Relaxed point defects in La2PdSb2 (P63mc)

Each is one defect in a periodic cell, named by the atoms that it adds and removes. Nearby atoms may have rearranged, and its site needn't be the most stable one. Unless it was free, the lattice is the bulk crystal's, which may come from another functional.

One interstitial H atom (HLa12Pd6Sb12), relaxed in r2SCAN+rVV10 with the lattice free:
31
Lattice="-6.9089 -3.9889 0 6.9089 -3.9889 0 0 0 15.8228" pbc="T T T"
La -4.567 -5.328 0.007
La 0.019 -5.328 0.007
La -2.274 -1.357 0.007
Sb 2.303 -6.647 1.992
Sb 0.058 -2.658 1.992
Sb 4.635 -2.709 1.992
Pd -6.88 -4.005 2.32
Pd -2.274 -4.005 2.272
Pd 2.332 -4.005 2.32
H -2.274 -4.005 4.002
La -4.488 -5.283 4.172
La -0.06 -5.283 4.172
La -2.274 -1.448 4.172
Sb -6.88 -4.005 5.963
Sb 2.332 -4.005 5.963
Sb -2.274 -4.005 6.373
La 2.218 -6.598 7.936
La 4.635 -2.806 7.936
La 0.142 -2.609 7.936
Pd -2.274 -4.005 9.362
Pd -6.88 -4.005 9.941
Pd 2.332 -4.005 9.941
Sb -4.537 -5.311 10.059
Sb -0.011 -5.311 10.059
Sb -2.274 -1.391 10.059
La -2.274 -6.656 12.055
La -4.57 -2.679 12.055
La 0.022 -2.679 12.055
Sb -6.88 -4.005 13.938
Sb -2.274 -4.005 13.923
Sb 2.332 -4.005 13.938
